Relaxed surfaces of Al7Ti3 (C2/m)

Miller indices refer to the conventional cell with roughly a = 9.7 Å, b = 5.6 Å, c = 11.6 Å, beta = 98.8°. A slab's termination, or an adsorbate's site, needn't be the most stable one. Unless it was free, the lattice is the bulk crystal's, which may come from another functional.

A (001) slab (14 Al and 6 Ti atoms), relaxed in PBEsol:
20
Lattice="5.5713 0 0 -2.7856 4.8551 0 0 0 23.913" pbc="T T F"
Al 0 0.183 7.199
Al -1.39 2.616 7.166
Al 1.39 2.616 7.166
Ti 2.786 0.186 7.512
Al 2.786 1.809 9.587
Ti 0 1.782 9.66
Al -1.374 4.197 9.653
Al 1.374 4.197 9.653
Ti 2.786 3.356 11.796
Al 1.401 0.901 11.957
Al 4.171 0.901 11.957
Ti 0 3.3 12.117
Ti 0 0.019 14.253
Al -1.411 2.459 14.26
Al 1.411 2.459 14.26
Al 0 4.847 14.326
Ti 2.786 1.615 16.401
Al 0 1.618 16.714
Al -1.395 4.04 16.747
Al 1.395 4.04 16.747

A (11-1) slab (42 Al and 18 Ti atoms), relaxed in PBEsol:
60
Lattice="5.5975 0 0 1.2627 12.1352 0 0 0 26.1964" pbc="T T F"
Al 5.614 1.576 7.192
Al 1.397 3.994 7.24
Al 4.173 3.997 7.198
Al 4.16 8.887 7.216
Al 2.706 11.31 7.203
Al 5.505 11.337 7.2
Al 2.688 6.453 7.309
Ti 5.545 6.363 7.491
Ti 1.307 8.934 7.525
Ti 2.818 1.592 7.552
Al 1.4 2.406 9.646
Al 4.248 2.399 9.634
Ti 4.145 7.384 9.618
Al 5.496 9.738 9.633
Al 4.093 12.092 9.625
Ti 2.799 4.771 9.744
Al 5.566 4.838 9.654
Al 1.356 7.228 9.683
Al 2.709 9.683 9.682
Ti 1.299 12.111 9.723
Al 1.439 0.762 11.944
Ti 5.624 3.18 11.942
Al 4.22 5.614 11.926
Al 1.341 10.427 11.929
Ti 4.115 10.511 11.913
Al 4.247 0.745 11.957
Al 2.83 3.165 11.962
Al 1.398 5.568 11.974
Ti 2.774 7.885 12.014
Al 5.558 8.034 11.955
Al 5.644 1.537 14.234
Al 4.228 3.957 14.239
Al 4.179 8.804 14.242
Ti 1.366 8.952 14.183
Al 2.742 11.269 14.223
Ti 2.851 1.523 14.254
Al 1.438 3.94 14.252
Ti 5.622 6.327 14.284
Al 2.799 6.41 14.267
Al 5.517 11.223 14.27
Ti 2.841 4.727 16.473
Al 1.431 7.154 16.514
Al 2.783 9.609 16.514
Al 4.172 11.999 16.543
Ti 1.341 12.066 16.453
Al 1.478 2.297 16.55
Al 4.227 2.303 16.563
Al 5.645 4.745 16.571
Al 4.241 7.099 16.563
Ti 5.592 9.454 16.579
Ti 5.657 3.11 18.644
Ti 2.832 7.903 18.671
Ti 4.192 10.474 18.706
Al 1.452 10.384 18.887
Al 1.481 0.708 18.957
Al 4.301 0.705 18.998
Al 2.86 3.126 19.005
Al 1.434 5.527 18.993
Al 4.232 5.5 18.996
Al 5.578 7.95 18.98

A (401) slab (70 Al and 30 Ti atoms), relaxed in PBEsol:
100
Lattice="5.5713 0 0 -2.7856 24.4663 0 0 0 23.9141" pbc="T T F"
Al 1.367 2.377 7.219
Al 4.205 2.377 7.219
Al 1.401 12.206 7.22
Al 4.171 12.206 7.22
Al 2.786 14.682 7.213
Al 2.786 19.55 7.19
Al -1.385 21.977 7.213
Al 1.385 21.977 7.213
Al 0 24.411 7.207
Al 1.404 7.33 7.285
Al 4.168 7.33 7.285
Al 0 9.768 7.275
Ti 0 4.945 7.416
Al -1.365 17.098 7.385
Al 1.365 17.098 7.385
Ti 2.786 4.745 7.486
Ti 0 14.578 7.542
Ti 2.786 9.814 7.603
Ti 0 19.576 7.581
Ti 2.786 24.375 7.554
Al 1.414 0.777 9.627
Al 4.157 0.777 9.627
Al 2.786 3.176 9.629
Al -1.439 15.5 9.64
Al 1.439 15.5 9.64
Ti 2.786 18.059 9.632
Ti 0 3.192 9.663
Al 1.388 5.723 9.651
Al 4.183 5.723 9.651
Al 2.786 8.164 9.67
Al 1.376 10.631 9.684
Al 4.195 10.631 9.684
Al 0 13.018 9.666
Ti 2.786 13.05 9.726
Ti 0 17.8 9.735
Al -1.381 20.378 9.684
Al 1.381 20.378 9.684
Ti 0 22.819 9.734
Al 2.786 22.778 9.659
Ti 0 8.218 9.768
Al 0 1.642 11.923
Ti 2.786 1.627 11.935
Al 1.423 4.094 11.901
Al 4.148 4.094 11.901
Ti 2.786 6.677 11.928
Ti 2.786 16.261 11.948
Ti 0 6.396 11.986
Al 1.363 8.978 12.014
Al 4.209 8.978 12.014
Ti 0 11.446 11.98
Al 2.786 11.431 11.991
Al -1.394 13.865 11.958
Al 1.394 13.865 11.958
Al 0 16.29 11.956
Al -1.407 18.769 11.957
Al 1.407 18.769 11.957
Al 0 21.249 11.958
Ti 2.786 21.278 11.966
Al -1.394 23.674 11.956
Al 1.394 23.674 11.956
Ti 2.786 4.855 14.146
Ti 0 0.022 14.188
Al 2.786 0.054 14.248
Al 1.409 2.442 14.23
Al 4.162 2.442 14.23
Al 0 4.908 14.244
Ti 0 14.72 14.18
Al -1.381 17.16 14.231
Al 1.381 17.16 14.231
Ti 0 19.738 14.179
Al 1.398 7.349 14.263
Al 4.174 7.349 14.263
Al 0 9.897 14.286
Ti 2.786 9.88 14.251
Al -1.371 12.295 14.287
Al 1.371 12.295 14.287
Al 2.786 14.761 14.255
Ti 2.786 19.479 14.282
Al -1.439 22.038 14.274
Al 1.439 22.038 14.274
Ti 0 3.258 16.311
Ti 0 17.963 16.333
Ti 0 8.328 16.428
Ti 2.786 13.164 16.361
Ti 0 22.961 16.373
Ti 2.786 8.128 16.498
Al -1.365 20.441 16.529
Al 1.365 20.441 16.529
Al 2.786 3.305 16.639
Al 1.382 5.743 16.629
Al 4.189 5.743 16.629
Al 1.385 0.866 16.694
Al 4.186 0.866 16.694
Al 1.419 10.695 16.695
Al 4.152 10.695 16.695
Al 0 13.127 16.708
Al -1.385 15.561 16.701
Al 1.385 15.561 16.701
Al 2.786 17.988 16.724
Al 2.786 22.857 16.702

A (100) slab (42 Al and 18 Ti atoms), relaxed in PBEsol with the first 24 atoms held:
60
Lattice="5.5713 0 0 0 11.6195 0 0 0 28.6026" pbc="T T F"
Al 0 4.123 11.66
Ti 2.786 4.091 11.653
Al 1.393 6.562 12.146
Al 4.178 6.562 12.146
Al 0 9.002 12.633
Ti 2.786 9.034 12.64
Al 1.396 11.377 13.114
Al 4.175 11.377 13.114
Ti 0 2.141 13.575
Al 2.786 2.142 13.58
Al 1.36 4.565 14.047
Al 4.211 4.565 14.047
Ti 0 7.098 14.524
Ti 2.786 6.779 14.565
Al 1.426 9.312 15.042
Al 4.146 9.312 15.042
Al 0 0.115 15.51
Ti 2.786 0.117 15.515
Al 1.39 2.5 15.975
Al 4.182 2.5 15.975
Ti 0 4.843 16.449
Al 2.786 4.875 16.456
Al 1.393 7.315 16.943
Al 4.179 7.315 16.943
Al 1.373 6.099 7.405
Al 4.198 6.099 7.405
Al 2.786 8.417 7.661
Ti 0 8.318 8.036
Al 1.38 10.715 8.161
Al 4.192 10.715 8.161
Al 0 1.455 8.603
Ti 2.786 1.344 8.964
Al 1.426 3.784 9.111
Al 4.146 3.784 9.111
Ti 2.786 6.311 9.719
Ti 0 6.036 9.8
Al 1.385 8.598 10.253
Al 4.186 8.598 10.253
Al 2.786 10.963 10.687
Ti 0 10.989 10.783
Al 1.368 1.757 11.165
Al 4.203 1.757 11.165
Ti 0 9.768 17.421
Al 2.786 9.758 17.478
Al 1.414 0.49 17.931
Al 4.157 0.49 17.931
Ti 2.786 2.887 18.308
Al 0 2.92 18.404
Al 1.401 5.3 18.83
Al 4.17 5.3 18.83
Ti 2.786 7.805 19.286
Ti 0 7.594 19.404
Al 1.364 10.076 20
Al 4.207 10.076 20
Ti 0 0.918 20.128
Al 2.786 0.812 20.468
Al 1.404 3.184 20.916
Al 4.167 3.184 20.916
Ti 2.786 5.54 21.032
Al 0 5.526 21.272
